Relaxed point defects in Zr3AlC (Cmcm)

Each is one defect in a periodic cell, named by the atoms that it adds and removes. Nearby atoms may have rearranged, and its site needn't be the most stable one. Unless it was free, the lattice is the bulk crystal's, which may come from another functional.

Si in place of one Zr atom (Al12C12SiZr35), relaxed in r2SCAN:
60
Lattice="-10.2271 0 0 5.1135 5.8357 9.1504 0 23.343 18.3009" pbc="T T T"
C 0 0.029 0.024
Al -5.114 2.914 2.292
Zr -6.841 4.333 4.171
Zr -3.386 4.333 4.171
Zr 0 4.339 4.312
C -8.522 5.832 4.597
C -5.114 5.819 4.567
C -1.705 5.832 4.597
Zr -5.114 5.337 6.869
Zr -1.71 5.336 6.889
Zr 1.71 5.336 6.889
Zr 0 7.342 8.767
Zr -6.804 7.354 8.776
Zr -3.423 7.354 8.776
C -6.756 11.627 9.134
C -3.471 11.627 9.134
C -1.713 5.862 9.167
C 1.713 5.862 9.167
C 0 11.648 9.158
Si -5.114 10.471 9.368
Zr -1.712 10.155 9.535
Zr 1.712 10.155 9.535
Al -3.522 8.795 11.414
Al 3.522 8.795 11.414
Zr -6.747 12.095 11.417
Zr -3.481 12.095 11.417
Zr 0 12.174 11.432
Al -8.47 14.527 11.435
Al -5.114 14.547 11.425
Al -1.757 14.527 11.435
Zr -6.815 16.016 13.343
Zr -3.412 16.016 13.343
Zr 0 16.024 13.303
C -8.525 17.506 13.728
C -1.702 17.506 13.728
C -5.114 17.501 13.753
Zr -5.114 13.163 14.119
Zr -1.714 13.151 14.101
Zr 1.714 13.151 14.101
Al 0 14.586 15.936
Al -3.383 14.599 16.013
Al 3.383 14.599 16.013
Zr -5.114 16.971 16.022
Zr -1.673 16.963 16.005
Zr 1.673 16.963 16.005
Al -5.114 20.43 16.065
Zr -3.388 18.972 17.921
Zr 0 19.021 17.898
Zr 3.388 18.972 17.921
Zr -5.114 21.868 18.728
Zr -1.707 21.861 18.676
Zr 1.707 21.861 18.676
Zr 0 23.79 20.62
Zr -6.857 23.911 20.597
Zr -3.37 23.911 20.597
Zr -5.114 24.839 23.269
Zr -1.7 24.828 23.275
Zr 1.7 24.828 23.275
Al -3.399 26.29 25.161
Al 3.399 26.29 25.161

Si in place of one Al atom (Al11C12SiZr36), relaxed in r2SCAN:
60
Lattice="-10.2271 0 0 5.1135 5.8357 9.1504 0 23.343 18.3009" pbc="T T T"
Al -8.527 2.9 2.288
Al -5.114 2.912 2.288
Al -1.7 2.9 2.288
Zr -6.83 4.344 4.192
Zr -3.397 4.344 4.192
Zr 0 4.37 4.172
C -5.114 5.817 4.585
Zr -5.114 5.297 6.878
Zr -1.708 5.331 6.859
Zr 1.708 5.331 6.859
Al -5.114 8.777 6.884
Zr -6.816 7.313 8.77
Zr -3.411 7.313 8.77
Zr 0 7.329 8.763
C 0 11.652 9.141
Zr -1.716 10.18 9.533
Zr 1.716 10.18 9.533
Zr -5.114 10.206 9.554
Zr 0 12.14 11.438
Zr -6.824 12.261 11.438
Zr -3.403 12.261 11.438
Si -5.114 14.543 11.438
Al -8.637 14.576 11.438
Al -1.591 14.576 11.438
Zr -6.811 15.992 13.288
Zr -3.416 15.992 13.288
Zr 0 16.026 13.373
C -3.41 11.689 13.718
C 3.41 11.689 13.718
C -8.516 17.502 13.726
C -1.711 17.502 13.726
Zr -5.114 13.192 14.074
Zr -1.686 13.156 14.119
Zr 1.686 13.156 14.119
Al -3.401 14.596 16.002
Al 3.401 14.596 16.002
Zr -5.114 16.968 15.998
Zr -1.708 17.002 16.017
Zr 1.708 17.002 16.017
Al -8.514 20.432 16.025
Al -1.713 20.432 16.025
Zr -6.8 18.992 17.907
Zr -3.427 18.992 17.907
Zr 0 19.028 17.952
C -1.704 17.524 18.309
C 1.704 17.524 18.309
C -6.825 23.338 18.3
C -3.403 23.338 18.3
C 0 23.326 18.316
Zr -1.697 21.828 18.739
Zr 1.697 21.828 18.739
Zr -5.114 21.862 18.654
Zr -6.82 23.857 20.588
Zr -3.407 23.857 20.588
Zr 0 23.877 20.588
C 0 23.326 22.861
Zr -5.114 24.837 23.264
Zr -1.703 24.82 23.257
Zr 1.703 24.82 23.257
Al 0 26.284 25.143

Si in place of one C atom (Al12C11SiZr36), relaxed in r2SCAN:
60
Lattice="-10.2271 0 0 5.1135 5.8357 9.1504 0 23.343 18.3009" pbc="T T T"
C -6.781 0 0
C -3.446 0 0
Si 0 0 0
Al -8.508 2.915 2.295
Al -5.114 2.899 2.282
Al -1.719 2.915 2.295
Zr -6.833 4.345 4.172
Zr -3.394 4.345 4.172
Zr 0 4.331 4.187
Zr -5.114 5.267 6.676
Zr -1.696 5.312 6.849
Zr 1.696 5.312 6.849
Al -5.114 8.719 6.882
Zr 0 7.332 8.746
Zr -3.221 7.436 8.733
Zr 3.221 7.436 8.733
C -6.809 11.671 9.15
C -3.418 11.671 9.15
C 0 11.671 9.15
Zr -1.71 10.182 9.529
Zr 1.71 10.182 9.529
Zr -5.114 10.174 9.552
Zr -6.806 12.205 11.432
Zr -3.421 12.205 11.432
Zr 0 12.154 11.422
Al -8.576 14.542 11.481
Al -1.651 14.542 11.481
Zr -6.832 16.016 13.348
Zr -3.395 16.016 13.348
Zr 0 16.031 13.355
C -3.414 11.672 13.714
C 0 11.684 13.661
C 3.414 11.672 13.714
C -8.528 17.507 13.737
C -1.699 17.507 13.737
C -5.114 17.495 13.79
Zr -5.114 13.148 14.096
Zr -1.718 13.163 14.103
Zr 1.718 13.163 14.103
Al -3.463 14.637 15.971
Al 3.463 14.637 15.971
Zr -5.114 17.025 16.029
Zr -1.692 16.973 16.019
Zr 1.692 16.973 16.019
Zr -6.823 18.996 17.922
Zr -3.404 18.996 17.922
Zr 0 19.005 17.899
Zr -8.335 21.743 18.718
Zr -1.892 21.743 18.718
Zr -5.114 21.847 18.705
Al 0 20.46 20.57
Zr -6.809 23.866 20.603
Zr -3.418 23.866 20.603
Zr 0 23.911 20.775
Zr -5.114 24.848 23.264
Zr -1.719 24.834 23.28
Zr 1.719 24.834 23.28
Al -3.395 26.264 25.157
Al 0 26.279 25.17
Al 3.395 26.264 25.157
